Relaxed structures from a DFT study of these cases:
- an O vacancy with added F near the interface of amorphous HfO2 on amorphous SiO2
- an O vacancy near the interface of amorphous HfO2 on amorphous SiO2

They can include metastable forms and reference structures, such as a clean host or a free molecule. Learned potentials proposed many of the starting structures, and made any amorphous part.

A periodic cell (Hf40O150Si35), relaxed in r2SCAN:
225
Lattice="11 0 0 0 11 0 0 0 24.3671" pbc="T T T"
O 7.047 3.694 0.062
Si 8.005 2.373 0.197
Hf 8.087 7.35 0.192
Hf 3.334 10.778 0.218
O 0.801 8.738 0.531
O 1.256 3.273 0.554
O 7.03 1.25 0.908
Hf 4.357 7.631 0.923
O 9.331 2.804 1.069
O 1.649 0.283 1.243
Hf 10.632 4.619 1.171
O 6.284 7.995 1.256
O 8.757 5.768 1.428
Hf 10.837 10.383 1.378
O 9.063 8.702 1.452
Hf 7.303 10.079 1.51
O 4.007 0.901 1.845
O 3.457 9.298 1.868
O 9.043 0.162 1.974
Hf 2.255 2.122 2.072
O 0.656 5.901 2.306
O 4.173 3.373 2.491
O 3.454 6.719 2.469
Hf 5.676 1.963 2.684
O 0.208 1.448 2.903
O 7.409 2.992 2.948
O 5.86 10.808 2.921
O 0.24 9.14 3.008
Hf 9.278 1.899 3.116
O 9.848 4.132 3.224
Hf 7.914 4.962 3.169
Hf 1.646 7.636 3.258
O 7.591 9.182 3.337
O 1.564 3.509 3.399
Hf 9.379 8.297 3.529
Hf 3.751 10.475 3.494
O 5.987 5.469 3.558
Hf 4.025 5.083 3.653
O 2.58 1.033 3.905
O 8.323 6.657 4.239
O 8.226 0.607 4.371
Hf 0.393 5.025 4.359
O 10.96 7.121 4.48
O 2.796 8.79 4.456
O 5.403 1.717 4.622
O 2.226 5.999 4.603
Hf 6.697 10.137 4.865
Hf 1.153 2.022 4.968
O 10.036 2.364 5.171
O 4.708 10.221 5.215
O 3.905 3.887 5.296
O 7.672 4.423 5.406
O 6.163 8.203 5.388
O 9.307 9.075 5.397
O 0.314 0.194 5.597
O 4.539 6.29 5.552
Hf 6.62 6.252 5.656
O 1.309 3.902 5.831
O 10.191 5.316 6.042
Hf 9.248 0.334 6.084
Hf 4.169 8.386 6.097
Hf 4.501 2.226 6.338
Hf 9.937 7.303 6.457
O 2.449 1.641 6.591
Hf 9.098 3.637 6.577
Hf 2.819 5.184 6.575
O 7.349 10.656 6.713
O 8.021 6.833 7.032
O 0.714 8.177 7.016
O 8.452 1.83 7.18
Hf 0.954 10.196 7.153
O 2.882 9.784 7.297
O 4.952 0.596 7.511
O 3.259 7.041 7.469
O 5.992 2.907 7.577
O 9.918 10.288 7.724
O 5.145 8.79 7.842
O 3.491 3.692 7.897
O 0.028 3.141 8.043
O 1.375 5.502 8.053
O 5.867 5.768 8.1
Hf 6.825 0.983 8.237
Hf 1.851 2.335 8.451
O 8.84 4.313 8.473
O 10.09 6.767 8.545
O 0.918 0.542 8.66
Hf 1.687 7.456 8.733
Hf 4.076 10.363 8.894
Hf 7.931 6.11 9.008
Hf 5.193 4.04 9.202
Hf 10.796 4.756 9.246
Hf 4.945 7.368 9.227
O 3.353 1.312 9.445
O 3.223 8.507 9.636
O 0.48 8.965 9.623
O 6.117 10.47 9.597
O 8.482 1.113 9.665
O 6.934 7.674 9.711
Hf 10.158 10.793 9.695
O 3.825 5.801 9.917
O 6.002 2.193 10.036
O 6.91 4.611 10.175
O 1.446 3.585 10.274
O 1.06 6.318 10.484
O 9.065 9.25 10.54
Hf 8.009 2.918 10.586
O 9.184 6.087 10.669
O 9.913 3.533 10.831
Hf 10.362 7.647 10.759
O 4.041 3.645 10.996
Hf 7.092 9.322 10.993
O 10.927 0.788 11.176
O 3.878 10.582 11.171
Hf 4.26 1.675 11.287
Hf 2.62 5.064 11.335
O 5.169 8.284 11.266
Hf 0.354 2.547 11.819
Si 4.156 9.267 12.032
O 7.324 10.857 12.2
O 2.43 1.834 12.293
O 7.824 2.428 12.459
O 10.843 7.796 12.679
O 7.621 8.118 12.724
O 2.869 8.635 12.847
O 5.396 1.54 12.899
Si 6.96 1.174 13.029
O 0.969 4.314 12.973
O 3.418 5.87 13.002
O 5.058 9.755 13.346
O 0.367 1.827 13.736
Si 1.903 1.41 13.78
Si 8.233 7.416 13.937
O 2.123 10.837 14.072
Si 2.372 9.299 14.222
O 9.583 4.12 14.266
Si 4.262 5.984 14.339
Si 10.981 7.593 14.25
Si 0.194 4.513 14.395
O 7.76 5.978 14.39
O 5.287 7.309 14.369
O 7.332 0.899 14.602
O 5.074 4.603 14.596
Si 5.328 8.885 14.648
O 0.305 6.107 14.713
O 2.812 2.202 14.839
O 9.455 7.976 14.802
O 1.129 8.557 14.891
Si 8.421 4.711 15.222
O 3.717 9.206 15.42
O 6.684 9.408 15.387
O 3.429 6.253 15.732
O 0.678 3.818 15.78
O 7.198 3.78 15.758
Si 7.492 10.87 15.792
Si 5.582 3.879 15.961
Si 3.358 1.961 16.324
O 4.905 2.435 16.287
O 9.039 10.819 16.306
O 9.198 5.297 16.5
O 3.085 0.399 16.691
O 0.18 1.369 16.808
Si 3.414 9.882 17.002
O 6.705 0.34 17.117
Si 0.809 2.869 17.072
O 5.058 4.804 17.209
Si 4.165 6.16 17.183
O 2.412 2.768 17.36
O 5.24 7.374 17.383
Si 9.891 0.613 17.463
O 2.386 8.926 17.758
O 4.731 9.856 17.835
Si 8.89 5.683 18.03
O 7.539 6.519 18.056
O 9.055 1.792 18.236
O 3.067 6.399 18.343
Si 6.156 10.391 18.285
O 0.082 3.428 18.416
Si 6.406 7.517 18.526
O 7.008 9.028 18.491
O 10.097 6.579 18.572
O 10.312 10.561 18.622
O 8.651 4.332 18.868
Si 2.578 7.824 18.985
Si 9.632 3.071 19.076
O 5.949 0.227 19.614
O 1.168 7.649 19.665
Si 10.645 7.243 19.932
O 5.877 7.114 19.995
O 3.627 8.364 20.103
Si 9.875 10.212 20.158
O 9.853 8.606 20.302
O 8.392 10.762 20.468
O 9.682 2.821 20.682
Si 7.014 0.534 20.78
O 7.205 2.122 20.815
Si 4.714 7.576 21.046
O 10.515 6.16 21.123
O 10.908 10.924 21.174
Si 8.374 2.865 21.656
O 3.938 6.309 21.67
O 7.854 4.346 22.012
O 6.352 0.028 22.141
O 5.425 8.555 22.14
Si 0.441 0.352 22.644
O 1.002 1.891 22.588
O 5.238 4.271 22.631
O 1.062 7.528 22.592
Si 10.708 6.578 22.691
O 2.63 4.13 22.759
Si 3.903 5.172 22.86
O 1.744 10.299 22.927
O 8.557 2.045 23.049
Si 6.156 9.712 23.034
Si 6.72 4.66 23.15
O 9.46 7.439 23.172
Si 2.009 2.813 23.495
Si 1.613 8.698 23.534
O 6.805 6.193 23.552
O 10.853 5.33 23.709
O 10.454 0.039 23.85
O 3.207 8.628 23.834
O 7.53 9.309 23.782
O 3.147 1.788 24.032
O 3.962 5.96 24.257
O 5.277 10.182 24.323

A periodic cell (FHf40O150Si35, charge +1), relaxed in r2SCAN:
226
Lattice="11 0 0 0 11 0 0 0 24.3671" pbc="T T T"
O 7.025 3.689 0.064
Si 7.975 2.371 0.211
Hf 8.041 7.349 0.171
Hf 3.319 10.775 0.213
O 1.211 3.258 0.557
O 0.801 8.736 0.577
O 6.999 1.261 0.933
Hf 4.327 7.609 0.9
O 9.3 2.799 1.081
O 1.636 0.284 1.244
Hf 10.597 4.608 1.166
O 6.247 8.003 1.218
O 9.037 8.707 1.415
Hf 10.818 10.412 1.394
O 8.718 5.816 1.487
Hf 7.258 10.087 1.494
O 3.978 0.905 1.859
O 3.444 9.289 1.865
O 8.998 0.149 1.978
Hf 2.221 2.106 2.078
O 0.651 5.869 2.286
O 4.149 3.386 2.519
O 3.44 6.712 2.467
Hf 5.642 1.963 2.699
O 0.153 1.379 2.9
O 5.824 10.801 2.93
O 7.369 3.019 2.967
O 0.2 9.144 3.008
Hf 9.234 1.885 3.117
O 9.816 4.122 3.231
Hf 7.901 4.973 3.223
Hf 1.625 7.635 3.217
O 7.534 9.141 3.312
O 1.497 3.457 3.409
Hf 9.333 8.291 3.429
Hf 3.72 10.459 3.496
O 5.98 5.51 3.629
Hf 4.011 5.098 3.67
O 2.536 1.01 3.916
Hf 0.386 4.988 4.341
O 8.348 6.671 4.334
O 8.174 0.597 4.366
O 10.918 7.106 4.41
O 2.755 8.763 4.457
O 5.36 1.702 4.633
O 2.192 5.984 4.586
Hf 6.664 10.111 4.856
Hf 1.12 1.973 5.003
O 10.001 2.325 5.171
O 4.675 10.191 5.221
O 3.883 3.893 5.314
O 9.278 9.098 5.325
O 7.649 4.426 5.441
O 6.147 8.181 5.449
O 4.481 6.297 5.569
O 0.289 0.162 5.697
Hf 6.547 6.23 5.702
O 1.281 3.878 5.825
O 10.183 5.3 6.041
Hf 9.204 0.334 6.08
Hf 4.123 8.378 6.125
Hf 9.839 7.305 6.232
Hf 4.459 2.217 6.34
O 2.434 1.648 6.613
Hf 9.086 3.617 6.581
Hf 2.765 5.166 6.579
O 7.296 10.653 6.702
O 8.051 6.803 7.062
O 0.479 8.043 7.128
O 8.385 1.831 7.157
O 2.776 9.724 7.344
Hf 0.826 10.085 7.253
O 4.89 0.576 7.528
O 3.176 7.028 7.459
O 5.931 2.902 7.589
O 9.8 10.318 7.774
O 3.435 3.702 7.932
O 5.087 8.766 7.887
O 0.004 3.057 8.006
O 1.268 5.514 8.022
O 5.841 5.782 8.06
Hf 6.771 0.99 8.222
Hf 1.836 2.263 8.491
O 8.796 4.251 8.496
O 0.889 0.483 8.703
Hf 1.687 7.419 8.788
Hf 7.796 6.052 8.95
Hf 4.021 10.353 8.935
Hf 5.121 4.023 9.229
Hf 10.832 4.645 9.223
O 9.805 6.519 9.217
Hf 4.907 7.385 9.32
O 3.334 1.292 9.495
O 0.437 8.957 9.575
O 6.095 10.468 9.585
O 8.439 1.138 9.652
O 3.191 8.501 9.664
Hf 10.091 10.831 9.738
O 6.938 7.621 9.799
O 3.802 5.801 9.918
O 5.973 2.22 10.049
O 6.872 4.651 10.194
O 1.399 3.554 10.271
O 1.076 6.28 10.487
Hf 7.984 2.938 10.563
O 9.066 9.289 10.65
O 9.851 3.726 10.897
Hf 10.413 7.692 10.859
O 3.998 3.654 11.008
Hf 7.054 9.375 10.972
O 10.833 0.913 11.171
O 5.126 8.344 11.288
O 3.892 10.6 11.256
Hf 4.208 1.681 11.374
Hf 2.607 5.085 11.432
O 8.958 6.644 11.845
Hf 0.285 2.638 11.877
Si 4.172 9.316 12.192
O 7.33 10.895 12.175
O 2.383 1.901 12.339
O 7.852 2.456 12.433
O 0.347 7.887 12.56
O 5.426 1.582 12.912
Si 6.993 1.209 13.037
O 1.044 4.379 12.972
O 3.49 5.921 13.009
O 7.257 8.224 12.961
O 2.904 8.716 13
Si 8.38 7.055 13.267
O 5.191 9.749 13.419
Si 1.852 1.456 13.834
O 0.335 1.974 13.789
O 1.955 10.886 14.023
O 7.682 5.84 14.08
Si 0.046 7.614 14.105
Si 6.165 8.686 14.13
O 9.662 4.178 14.283
O 9.434 7.763 14.285
Si 0.265 4.586 14.413
Si 4.339 6.054 14.365
O 5.38 7.317 14.417
Si 2.276 9.367 14.358
O 7.438 0.95 14.579
O 5.086 4.62 14.598
O 0.435 6.165 14.677
O 2.793 2.185 14.913
O 0.932 8.68 14.924
Si 8.383 4.781 15.075
O 7.053 9.398 15.288
O 3.357 9.3 15.56
Si 7.657 10.868 15.729
O 7.249 3.828 15.754
O 0.697 3.928 15.839
O 3.518 6.3 15.766
Si 5.618 3.905 15.95
O 9.215 10.912 16.237
O 4.973 2.446 16.261
O 9.064 5.583 16.34
Si 3.421 2.005 16.383
O 3.146 0.525 16.935
O 0.31 1.46 16.868
Si 3.372 9.943 17.033
O 6.852 0.291 17.061
Si 0.926 2.965 17.094
O 5.091 4.791 17.225
Si 4.282 6.21 17.198
Si 10.029 0.63 17.434
O 2.515 2.931 17.379
O 5.489 7.276 17.416
O 4.809 9.764 17.676
Si 9.041 5.929 17.869
O 2.376 9.126 18.011
Si 6.176 10.371 18.182
O 9.169 1.787 18.266
O 3.209 6.556 18.359
O 7.777 6.621 18.443
O 0.171 3.505 18.475
O 10.38 6.479 18.498
Si 6.491 7.549 18.646
O 7.057 9.059 18.559
O 10.403 10.573 18.598
O 8.828 4.357 18.686
F 7.444 4.028 18.821
Si 9.807 2.974 19.126
Si 2.666 7.926 19.07
O 5.957 0.254 19.496
O 1.301 7.577 19.801
Si 10.766 7.208 19.921
O 5.905 7.128 20.088
Si 9.904 10.176 20.101
O 3.696 8.441 20.22
O 9.914 8.56 20.172
O 8.414 10.717 20.394
Si 7.015 0.469 20.682
O 9.67 2.905 20.712
O 7.241 2.055 20.787
O 10.499 6.141 21.103
Si 4.728 7.566 21.122
O 10.883 10.889 21.176
Si 8.33 2.834 21.676
O 3.916 6.288 21.685
O 7.782 4.31 21.989
O 6.34 10.944 22.032
O 5.427 8.474 22.28
Si 0.413 0.326 22.645
O 0.964 1.87 22.585
O 5.187 4.236 22.65
O 1.008 7.513 22.634
Si 10.652 6.568 22.681
O 2.574 4.117 22.757
Si 3.855 5.148 22.863
O 1.714 10.281 22.942
Si 6.15 9.716 23.037
O 8.532 2.03 23.066
Si 6.669 4.636 23.15
O 9.393 7.431 23.126
Si 1.967 2.797 23.496
O 6.774 6.165 23.554
Si 1.582 8.685 23.559
O 10.765 5.317 23.703
O 3.183 8.622 23.837
O 7.525 9.343 23.8
O 10.428 0.024 23.856
O 3.112 1.785 24.038
O 3.915 5.93 24.266
O 5.276 10.257 24.304

A periodic cell (FHf40O150Si35, charge +1), relaxed in r2SCAN:
226
Lattice="11 0 0 0 11 0 0 0 24.3671" pbc="T T T"
O 6.955 3.671 0.133
Si 7.939 2.367 0.202
Hf 7.97 7.344 0.164
Hf 3.218 10.714 0.222
O 0.705 8.649 0.49
O 1.136 3.248 0.593
O 6.982 1.227 0.933
Hf 4.296 7.59 0.883
O 9.26 2.799 1.087
Hf 10.54 4.63 1.117
O 1.532 0.221 1.283
O 6.203 8.031 1.281
Hf 10.735 10.282 1.29
O 8.994 8.704 1.406
O 8.687 5.807 1.478
Hf 7.221 10.069 1.491
O 3.919 0.852 1.869
O 3.334 9.232 1.88
O 9.009 0.139 1.986
Hf 2.166 2.051 2.074
O 0.632 5.842 2.284
O 4.139 3.36 2.519
O 3.444 6.69 2.475
Hf 5.619 1.94 2.678
O 5.793 10.776 2.92
O 0.183 1.497 2.958
O 7.352 2.987 2.986
O 0.192 9.096 2.967
Hf 9.228 1.881 3.108
O 9.806 4.114 3.23
Hf 7.885 4.949 3.208
Hf 1.645 7.625 3.216
O 7.548 9.168 3.333
Hf 9.324 8.278 3.437
O 1.545 3.443 3.495
Hf 3.694 10.426 3.498
O 5.975 5.491 3.633
Hf 4.012 5.073 3.66
O 2.518 0.967 3.934
Hf 0.372 4.992 4.317
O 8.34 6.654 4.311
O 8.18 0.598 4.377
O 10.929 7.095 4.416
O 2.749 8.739 4.487
O 5.36 1.68 4.623
O 2.2 5.963 4.589
Hf 6.653 10.135 4.86
Hf 1.117 1.936 5.029
O 10.012 2.318 5.195
O 4.66 10.192 5.229
O 3.887 3.883 5.323
O 9.311 9.075 5.337
O 7.652 4.423 5.445
O 6.157 8.191 5.45
O 4.496 6.296 5.576
O 0.301 0.132 5.71
Hf 6.572 6.236 5.7
O 1.301 3.88 5.837
O 10.208 5.28 6.029
Hf 9.217 0.323 6.087
Hf 4.145 8.38 6.137
Hf 9.891 7.302 6.245
Hf 4.478 2.201 6.339
O 2.459 1.652 6.631
Hf 9.087 3.615 6.58
Hf 2.821 5.189 6.591
O 7.309 10.654 6.703
O 8.093 6.796 7.051
O 0.528 8.039 7.124
O 8.415 1.824 7.173
Hf 0.841 10.079 7.292
O 2.794 9.711 7.389
O 4.92 0.575 7.547
O 3.25 7.022 7.5
O 5.961 2.893 7.58
O 9.811 10.332 7.797
O 0.08 3.109 7.941
O 3.475 3.707 7.937
O 5.125 8.777 7.889
O 1.312 5.538 8.005
O 5.907 5.78 8.051
Hf 6.803 0.997 8.244
Hf 1.891 2.272 8.532
O 8.858 4.258 8.496
O 0.895 0.525 8.698
Hf 1.741 7.438 8.804
Hf 7.856 6.058 8.948
Hf 4.07 10.338 8.961
Hf 5.181 4.022 9.222
Hf 10.886 4.678 9.226
O 9.869 6.545 9.177
Hf 4.97 7.385 9.323
O 3.366 1.262 9.511
O 0.494 8.997 9.538
O 6.15 10.451 9.589
O 8.487 1.188 9.66
O 3.253 8.491 9.694
O 7 7.636 9.78
Hf 10.124 10.893 9.752
O 3.906 5.79 9.921
O 6.038 2.218 10.05
O 6.936 4.647 10.198
O 1.433 3.581 10.261
O 1.138 6.303 10.489
Hf 8.022 2.94 10.621
O 9.114 9.341 10.659
Hf 10.457 7.738 10.836
O 9.874 3.775 10.9
O 4.051 3.622 10.959
Hf 7.1 9.361 11.003
O 10.883 1.031 11.13
O 5.191 8.321 11.302
O 3.966 10.574 11.294
Hf 4.233 1.659 11.402
Hf 2.739 5.072 11.468
O 8.987 6.717 11.79
Hf 0.316 2.722 11.931
O 7.314 10.97 12.103
Si 4.239 9.28 12.229
O 2.433 1.962 12.331
O 7.936 2.42 12.522
O 0.367 8.012 12.518
O 5.447 1.639 12.932
O 1.314 4.407 12.973
O 3.772 5.728 13.035
O 7.316 8.236 13.008
O 2.977 8.655 13.033
Si 6.988 1.199 13.104
Si 8.443 7.049 13.256
O 5.26 9.689 13.461
Si 1.915 1.483 13.826
O 0.374 1.921 13.76
O 9.96 4.524 13.929
O 2.223 10.929 13.925
O 7.747 5.809 14.008
Si 0.128 7.727 14.077
Si 6.205 8.606 14.206
O 9.521 7.696 14.288
Si 0.511 4.774 14.373
Si 2.362 9.404 14.36
Si 4.445 5.942 14.485
O 5.441 7.235 14.499
O 7.339 0.714 14.578
O 0.752 6.342 14.607
O 7.854 3.265 14.827
Si 8.603 4.689 14.831
O 2.751 2.272 14.943
O 0.916 8.888 14.858
O 5.219 4.589 15.009
O 7.05 9.252 15.416
O 3.362 9.26 15.619
O 3.384 6.25 15.695
O 0.69 4.032 15.793
Si 7.582 10.761 15.822
O 9.002 5.251 16.308
O 9.114 10.889 16.321
Si 3.155 1.976 16.481
Si 5.309 3.865 16.464
O 4.712 2.373 16.574
O 2.753 0.473 16.846
O 0.077 1.587 16.79
F 6.81 3.727 16.915
O 6.704 0.232 17.079
Si 0.703 3.068 17.097
Si 3.183 9.95 17.075
Si 3.863 6.235 17.251
Si 9.866 0.744 17.478
O 2.27 2.911 17.454
O 4.555 4.8 17.546
O 4.98 7.381 17.502
Si 8.711 5.713 17.845
O 7.353 6.546 17.903
O 4.548 9.979 17.856
O 2.158 9.131 17.999
O 8.977 1.876 18.262
O 2.671 6.537 18.281
Si 6.013 10.393 18.253
O 10.934 3.625 18.411
O 9.915 6.629 18.43
Si 6.232 7.491 18.525
O 6.8 9.009 18.566
O 10.304 10.691 18.634
O 8.512 4.439 18.813
Si 9.497 3.198 19.059
Si 2.339 7.925 19.065
O 5.888 0.315 19.548
Si 10.406 7.275 19.829
O 0.938 7.719 19.768
O 5.773 7.042 20.021
Si 9.774 10.249 20.103
O 3.471 8.297 20.184
O 9.602 8.643 20.177
O 8.338 10.884 20.456
Si 6.917 0.577 20.737
O 9.544 2.942 20.674
O 7.064 2.168 20.881
O 10.27 6.196 21.045
Si 4.605 7.512 21.052
O 10.843 10.84 21.172
Si 8.26 2.912 21.666
O 3.851 6.242 21.711
O 7.732 4.379 22.089
O 6.257 10.981 22.078
O 5.322 8.486 22.173
Si 0.354 0.303 22.617
O 0.908 1.845 22.608
Si 10.557 6.558 22.605
O 0.943 7.469 22.552
O 5.116 4.201 22.722
O 2.509 4.083 22.792
Si 3.785 5.119 22.89
O 1.659 10.255 22.948
Si 6.047 9.693 22.994
O 8.489 2.078 23.059
Si 6.588 4.629 23.221
O 9.336 7.425 23.158
Si 1.887 2.777 23.526
Si 1.52 8.624 23.489
O 10.705 5.309 23.648
O 6.632 6.159 23.667
O 3.108 8.573 23.831
O 7.415 9.304 23.784
O 10.352 10.996 23.818
O 3.004 1.761 24.132
O 3.823 5.908 24.295
O 5.16 10.183 24.287

A periodic cell (FHf40O150Si35, charge +2, net moment 1 μB), relaxed in r2SCAN:
226
Lattice="11 0 0 0 11 0 0 0 24.3671" pbc="T T T"
O 7.01 3.676 0.072
Hf 8.013 7.352 0.147
Si 7.969 2.363 0.202
Hf 3.277 10.76 0.231
O 0.766 8.689 0.531
O 1.18 3.265 0.61
O 7.003 1.246 0.936
Hf 4.304 7.595 0.91
O 9.291 2.797 1.079
Hf 10.549 4.625 1.141
O 6.221 8.009 1.228
O 1.576 0.268 1.267
Hf 10.782 10.331 1.324
O 9.026 8.699 1.41
O 8.697 5.806 1.464
Hf 7.25 10.088 1.492
O 3.937 0.885 1.885
O 3.395 9.268 1.883
O 9.019 0.14 1.982
Hf 2.189 2.087 2.108
O 0.623 5.845 2.316
O 4.12 3.37 2.522
O 3.41 6.698 2.489
Hf 5.625 1.958 2.689
O 5.812 10.802 2.93
O 0.178 1.474 2.964
O 7.359 3 2.967
O 0.198 9.123 2.99
Hf 9.231 1.881 3.113
O 9.796 4.117 3.229
Hf 7.866 4.963 3.195
Hf 1.631 7.644 3.25
O 7.533 9.153 3.312
Hf 9.321 8.288 3.432
Hf 3.714 10.444 3.505
O 1.563 3.47 3.565
O 5.947 5.49 3.621
Hf 3.977 5.075 3.668
O 2.51 0.966 3.936
Hf 0.339 5.01 4.317
O 8.324 6.66 4.296
O 8.18 0.594 4.374
O 10.909 7.115 4.427
O 2.757 8.756 4.49
O 5.347 1.72 4.627
O 2.169 5.968 4.636
Hf 6.664 10.125 4.855
Hf 1.084 1.889 5.02
O 9.993 2.32 5.188
O 4.675 10.21 5.236
O 3.851 3.907 5.341
O 9.261 9.079 5.338
O 7.63 4.429 5.42
O 6.151 8.197 5.453
O 4.48 6.319 5.578
O 0.272 0.112 5.711
Hf 6.553 6.241 5.683
O 1.273 3.855 5.876
O 10.188 5.292 6.024
Hf 9.19 0.325 6.104
Hf 4.146 8.409 6.149
Hf 4.464 2.219 6.344
Hf 9.861 7.319 6.254
O 2.442 1.64 6.616
Hf 9.056 3.622 6.562
Hf 2.836 5.236 6.613
O 7.285 10.67 6.706
O 8.061 6.79 7.043
O 0.504 8.06 7.129
O 8.403 1.835 7.184
Hf 0.818 10.097 7.315
O 2.77 9.73 7.394
O 4.892 0.593 7.546
O 3.251 7.049 7.519
O 5.94 2.914 7.589
O 0.091 3.165 7.809
O 9.783 10.308 7.799
O 3.449 3.72 7.94
O 5.11 8.798 7.905
O 1.292 5.565 7.976
O 5.855 5.788 8.062
Hf 6.772 1.008 8.24
Hf 1.885 2.273 8.505
O 8.843 4.267 8.48
O 0.825 0.567 8.712
Hf 1.712 7.456 8.8
Hf 7.808 6.065 8.945
Hf 4.052 10.357 8.967
Hf 5.135 4.035 9.243
Hf 10.853 4.692 9.186
O 9.831 6.55 9.173
Hf 4.923 7.392 9.324
O 3.338 1.294 9.503
O 0.46 8.99 9.565
O 6.119 10.488 9.6
O 8.446 1.166 9.667
O 3.212 8.512 9.695
O 6.96 7.638 9.783
Hf 10.068 10.861 9.767
O 3.827 5.806 9.932
O 5.979 2.236 10.057
O 1.391 3.551 10.216
O 6.896 4.662 10.189
O 1.078 6.273 10.449
Hf 7.994 2.955 10.591
O 9.078 9.296 10.662
Hf 10.419 7.707 10.848
O 9.875 3.735 10.851
O 3.993 3.658 11.011
Hf 7.065 9.38 10.993
O 10.82 0.911 11.214
O 5.146 8.35 11.284
O 3.922 10.61 11.261
Hf 4.22 1.689 11.399
Hf 2.623 5.098 11.448
O 8.956 6.646 11.796
Hf 0.297 2.649 11.869
Si 4.19 9.318 12.195
O 7.356 10.912 12.175
O 2.382 1.909 12.331
O 7.869 2.472 12.453
O 0.372 7.844 12.536
O 5.447 1.592 12.919
O 1.061 4.393 12.948
O 3.509 5.937 13.005
O 7.27 8.218 12.951
O 2.913 8.729 12.986
Si 7.014 1.215 13.054
Si 8.387 7.037 13.233
O 5.219 9.745 13.413
Si 1.851 1.463 13.833
O 0.345 2.015 13.787
O 7.688 5.816 14.031
O 1.919 10.888 13.989
Si 0.063 7.592 14.088
Si 6.189 8.682 14.136
O 9.45 7.734 14.245
O 9.679 4.182 14.267
Si 2.269 9.377 14.341
Si 0.282 4.576 14.408
Si 4.355 6.057 14.371
O 5.402 7.316 14.425
O 7.447 0.948 14.592
O 5.089 4.615 14.588
O 0.463 6.154 14.673
O 2.812 2.165 14.906
O 0.931 8.676 14.897
Si 8.39 4.778 15.053
O 7.087 9.393 15.283
O 3.354 9.324 15.534
O 7.258 3.824 15.732
Si 7.693 10.86 15.734
O 0.712 3.922 15.832
O 3.526 6.301 15.763
Si 5.627 3.896 15.94
O 4.99 2.434 16.249
O 9.259 10.913 16.209
O 9.053 5.602 16.312
Si 3.436 1.998 16.384
O 3.147 0.525 16.946
O 0.339 1.458 16.867
Si 3.388 9.943 17.018
O 6.916 0.269 17.085
Si 0.946 2.966 17.095
O 5.1 4.782 17.213
Si 4.273 6.192 17.204
Si 10.055 0.626 17.423
O 2.537 2.94 17.369
O 5.46 7.271 17.452
O 4.843 9.772 17.616
Si 9.028 5.928 17.847
O 2.409 9.105 17.993
Si 6.195 10.354 18.182
O 9.194 1.779 18.258
O 3.184 6.516 18.358
O 7.755 6.59 18.436
O 0.187 3.507 18.474
O 10.362 6.494 18.472
O 8.837 4.344 18.646
O 7.047 9.033 18.593
O 10.409 10.558 18.583
Si 6.479 7.525 18.672
F 7.458 4.006 18.807
Si 9.818 2.974 19.114
Si 2.664 7.902 19.056
O 5.951 0.239 19.492
O 1.287 7.584 19.779
Si 10.753 7.214 19.897
O 5.908 7.095 20.119
Si 9.904 10.179 20.087
O 3.696 8.409 20.209
O 9.905 8.564 20.175
O 8.419 10.73 20.391
Si 7.01 0.465 20.675
O 9.656 2.916 20.701
O 7.224 2.052 20.786
O 10.477 6.14 21.077
Si 4.718 7.546 21.131
O 10.897 10.898 21.15
Si 8.318 2.835 21.664
O 3.898 6.28 21.713
O 7.763 4.306 21.995
O 6.336 10.939 22.029
O 5.402 8.469 22.291
Si 0.402 0.322 22.628
O 0.941 1.871 22.623
Si 10.637 6.566 22.65
O 0.998 7.507 22.59
O 5.163 4.218 22.669
O 2.55 4.112 22.799
Si 3.837 5.137 22.884
O 1.706 10.279 22.946
Si 6.117 9.721 23.035
O 8.528 2.033 23.059
O 9.38 7.423 23.12
Si 6.648 4.621 23.154
Si 1.934 2.8 23.539
Si 1.573 8.667 23.525
O 6.748 6.152 23.564
O 10.761 5.321 23.685
O 3.164 8.609 23.846
O 7.491 9.344 23.81
O 10.396 10.989 23.816
O 3.067 1.786 24.107
O 3.903 5.915 24.292
O 5.236 10.27 24.298
